Relaxed structures: amorphous SiO2/HfO2 with an oxide layer of 50% Sc and 50% Yb

Each slab has the added oxide between SiO2 below and HfO2 above. Learned potentials melted, quenched and relaxed it. DFT then relaxed only its middle, for up to 12 steps.

A slab (Hf24O108Sc4Si24Yb4), relaxed in r2SCAN:
164
Lattice="10.5 0 0 0 10.5 0 0 0 29" pbc="T T F"
O 7.371 4.934 5.378
O 4.651 5.591 5.35
O 1.428 1.684 5.625
O 9.384 2.866 5.62
O 2.756 3.813 5.586
O 6.246 7.569 5.565
O 9.777 0.232 5.89
Si 6.162 5.963 5.867
O 4.251 1.66 6.052
Si 10.389 1.69 6.194
O 6.855 2.518 6.23
Si 8.045 3.649 6.207
Si 3.29 5.213 6.169
O 2.093 6.323 6.181
O 6.211 10.37 6.191
Si 2.782 2.344 6.274
O 8.3 8.687 6.338
O 0.492 8.458 6.528
Si 6.706 8.83 6.511
Si 5.757 1.38 6.665
Si 9.676 9.382 6.774
Si 1.117 7.121 7.22
O 6.214 5.723 7.473
O 8.59 4.231 7.646
O 3.717 4.89 7.699
O 10.267 6.33 7.706
O 10.495 1.789 7.825
O 2.528 2.356 7.893
O 6.161 8.542 8.008
O 5.701 1.542 8.278
O 9.468 9.701 8.344
O 0.676 4.146 8.51
Si 9.78 4.975 8.472
Si 5.046 5.304 8.505
O 2.06 7.514 8.491
Si 1.121 2.605 8.667
O 4.764 6.71 9.284
O 5.249 3.92 9.398
Si 5.306 8.259 9.354
O 1.611 10.308 9.415
Si 5.133 2.277 9.599
O 4.165 9.422 9.588
Si 0.07 9.646 9.612
O 3.709 1.519 9.887
O 9.502 4.888 10.065
Si 1.637 7.237 10.093
O 0.23 8.104 10.105
Si 3.087 0.023 10.153
O 1.026 2.788 10.308
O 1.442 5.652 10.494
O 6.318 8.312 10.637
Si 0.459 4.362 10.708
O 9.959 0.015 10.807
O 5.986 1.903 10.941
O 2.63 7.809 11.19
O 2.841 0.137 11.787
O 5.106 6.374 12.024
Si 5.983 7.727 12.104
Si 9.41 0.156 12.296
O 0.151 4.179 12.288
Si 5.731 2.131 12.527
O 8.047 9.876 12.535
O 9.337 1.786 12.563
O 4.105 2.367 12.812
Si 2.846 1.298 12.93
O 1.464 2.104 13.046
O 6.541 3.455 13.005
Sc 3.424 7.334 12.959
O 5.063 8.803 13.011
Si 0.016 2.817 13.173
O 7.057 7.404 13.287
O 10.446 10.066 13.5
O 6.187 0.976 13.587
Yb 5.896 5.365 13.801
Hf 6.834 9.483 14.121
O 3.91 5.893 14.32
O 1.955 7.639 14.348
O 3.079 0.662 14.411
Yb 7.885 2.465 14.567
O 9.914 3.137 14.604
O 8.783 8.403 14.948
Si 9.564 9.81 14.886
O 8.393 0.409 14.971
Sc 1.989 9.504 15.006
O 7.389 5.284 15.323
Sc 2.186 5.852 15.519
Yb 4.198 2.31 15.621
O 6.158 2.966 15.668
Sc 8.835 6.496 15.728
O 3.057 4.032 15.985
O 0.195 9.864 16.048
O 0.051 5.558 16.139
O 6.465 9.382 16.079
O 3.132 9.213 16.459
Yb 6.7 4.234 17.306
O 8.67 3.289 17.527
O 4.559 2.751 17.634
O 2.203 6.156 17.579
O 8.377 5.931 17.702
O 8.478 0.656 17.821
O 5.013 5.527 17.849
O 1.555 0.786 17.939
Hf 10.126 4.552 17.923
O 1.386 3.604 18.019
Hf 6.88 9.833 17.95
O 4.979 0.164 18.056
Hf 3.303 4.328 18.052
Hf 10.278 10.121 18.088
O 8.857 8.689 18.344
Hf 3.062 9.819 18.284
O 1.157 8.772 18.682
O 6.497 8.109 18.925
O 6.646 2.999 19.209
Hf 8.41 2.045 19.332
Hf 1.758 7.005 19.315
Hf 8.324 7.038 19.346
O 3.553 8.136 19.267
Hf 4.981 1.77 19.385
Hf 5.064 6.768 19.394
Hf 1.431 2.128 19.469
O 10.31 6.069 19.542
O 10.096 3.181 19.643
O 3.259 3.037 19.68
O 6.806 0.515 19.845
O 3.23 0.545 19.94
O 10.249 0.603 19.852
O 3.272 5.67 19.881
O 6.808 5.797 19.933
O 1.52 1.707 21.509
O 5.014 1.705 21.503
O 8.523 1.708 21.502
O 1.52 6.955 21.506
O 5.018 6.956 21.506
O 8.521 6.959 21.503
O 1.518 4.433 21.7
O 5.015 4.434 21.695
O 8.517 4.436 21.696
O 1.521 9.682 21.698
O 5.016 9.684 21.702
O 8.52 9.688 21.698
Hf 3.268 0.303 21.995
Hf 6.768 0.302 21.989
Hf 10.271 0.304 21.99
Hf 3.267 5.554 21.991
Hf 6.767 5.553 21.989
Hf 10.267 5.553 21.989
Hf 1.518 2.969 23.091
Hf 5.016 2.968 23.085
Hf 8.518 2.967 23.084
Hf 1.518 8.218 23.089
Hf 5.018 8.217 23.09
Hf 8.519 8.22 23.086
O 3.269 1.679 23.464
O 6.769 1.678 23.454
O 10.268 1.679 23.461
O 3.268 4.121 23.517
O 6.765 4.118 23.511
O 10.265 4.12 23.515
O 3.268 6.928 23.461
O 6.769 6.929 23.458
O 10.269 6.93 23.457
O 3.267 9.37 23.521
O 6.768 9.369 23.515
O 10.269 9.371 23.515

A slab (Hf24O108Sc4Si24Yb4), relaxed in r2SCAN:
164
Lattice="10.5 0 0 0 10.5 0 0 0 29" pbc="T T F"
O 0.847 8.879 5.347
O 0.932 1.259 5.562
O 0.265 6.257 5.674
O 2.784 7.264 5.689
Si 1.23 7.497 6.117
Si 0.783 10.255 6.198
O 1.045 3.868 6.268
O 8.918 4.305 6.336
O 5.348 8.243 6.299
O 4.71 5.647 6.427
Si 4.135 7.156 6.546
Si 10.377 4.962 6.581
Si 1.398 2.364 6.691
O 9.794 10.191 6.794
O 8.168 1.87 6.918
O 2.973 2.084 6.993
O 4.761 0.127 7.083
O 6.418 3.913 7.114
O 2.071 10.156 7.216
Si 7.937 3.423 7.291
O 7.31 9.97 7.299
Si 5.804 9.42 7.367
Si 8.584 0.428 7.541
Si 3.33 0.616 7.623
Si 5.347 4.935 7.742
O 1.03 7.616 7.747
O 0.608 2.029 8.072
O 10.328 5.417 8.143
O 3.703 7.353 8.105
O 4.253 4.157 8.652
O 5.888 6.121 8.765
O 8.192 3.64 8.864
Si 0.256 6.779 8.912
O 5.713 8.797 8.871
O 9.165 0.664 9.063
O 3.46 0.611 9.23
Si 4.938 7.411 9.161
Si 10.443 1.546 9.442
O 9.464 7.502 9.584
O 1.237 6.375 10.143
O 1.06 0.674 10.197
Si 3.981 3.749 10.223
O 2.667 2.792 10.376
O 10.04 2.751 10.421
Si 8.524 3.326 10.434
Si 2.639 1.16 10.482
O 4.804 7.573 10.746
O 5.173 2.884 10.87
O 7.569 2.191 11.119
O 3.798 5.058 11.143
Si 9.094 7.959 11.12
O 7.503 7.613 11.44
O 8.508 4.583 11.47
O 9.622 9.406 11.474
Si 1.058 6.164 11.745
O 2.862 0.374 11.819
Si 5.935 7.769 11.922
Si 6.227 2.455 12.021
O 10.128 6.981 12.106
Sc 0.963 10.125 12.135
O 0.884 4.736 12.41
O 2.425 6.796 12.447
Si 3.761 5.803 12.595
O 5.798 9.154 12.684
O 5.272 6.539 12.847
O 5.694 1.229 12.9
O 6.603 3.731 12.996
Si 8.086 4.477 13.076
O 0.356 1.174 13.203
Si 5.273 10.341 13.687
Yb 0.704 3.191 13.759
O 8.015 5.888 13.841
O 0.756 8.973 13.788
O 3.639 4.858 13.89
O 9.077 3.501 13.961
O 3.801 10.159 14.215
Yb 9.754 7.281 14.348
Sc 10.216 0.013 14.681
O 8.689 8.96 14.843
Yb 5.701 5.816 14.999
O 6.208 10.266 15.034
O 3.714 7.143 15.265
Yb 2.511 8.912 15.257
O 8.472 0.86 15.389
Sc 2.413 5.706 15.5
O 1.156 3.996 15.629
Si 7.656 9.927 15.629
O 0.894 7.128 15.701
O 1.17 0.249 15.886
Sc 8.195 2.82 15.866
O 6.564 3.985 15.887
O 6.551 7.424 15.893
O 7.542 9.681 17.23
O 9.67 2.744 17.304
O 4.821 5.613 17.45
O 2.143 5.651 17.51
O 2.26 8.987 17.479
O 7.253 2.12 17.585
O 4.75 2.118 17.729
O 10.083 5.689 17.68
O 10.187 9.076 17.66
O 1.783 2.1 17.804
Hf 0.851 3.925 17.765
O 7.275 5.616 17.83
Hf 6.134 7.348 17.773
O 5.023 9.205 17.752
Hf 1.06 0.202 17.88
Hf 6.122 3.917 17.94
Hf 0.852 7.334 17.922
Hf 6.033 0.493 18.09
Hf 8.741 2.231 19.118
Hf 3.514 5.631 19.114
O 7.643 7.649 19.108
Hf 8.79 9.265 19.113
Hf 3.351 2.167 19.166
Hf 8.738 5.672 19.164
Hf 3.564 9.033 19.151
O 2.445 0.253 19.334
O 2.335 3.963 19.292
O 7.576 0.421 19.426
O 10.144 0.531 19.424
O 7.581 3.844 19.422
O 2.333 7.349 19.358
O 10.131 3.882 19.569
O 4.839 3.968 19.58
O 4.867 7.321 19.556
O 10.115 7.406 19.609
O 4.864 0.411 19.674
O 3.735 2.168 21.239
O 8.982 2.166 21.235
O 3.73 5.66 21.241
O 8.98 5.66 21.242
O 3.734 9.159 21.242
O 8.982 9.157 21.241
O 1.008 2.163 21.435
O 6.259 2.161 21.431
O 1.006 5.662 21.444
O 6.257 5.66 21.438
O 1.008 9.159 21.438
O 6.258 9.16 21.435
Hf 5.146 0.411 21.724
Hf 10.396 0.411 21.722
Hf 5.142 3.91 21.723
Hf 10.393 3.911 21.728
Hf 5.143 7.409 21.725
Hf 10.393 7.411 21.731
Hf 2.48 2.162 22.823
Hf 7.73 2.162 22.819
Hf 2.479 5.66 22.827
Hf 7.728 5.66 22.826
Hf 2.479 9.159 22.826
Hf 7.728 9.159 22.823
O 1.333 0.412 23.249
O 3.773 0.413 23.194
O 6.583 0.413 23.249
O 9.022 0.413 23.189
O 3.771 3.91 23.197
O 6.58 3.91 23.248
O 9.022 3.91 23.199
O 3.77 7.41 23.196
O 9.02 7.411 23.201
O 1.33 3.909 23.255
O 1.33 7.413 23.258
O 6.58 7.411 23.251
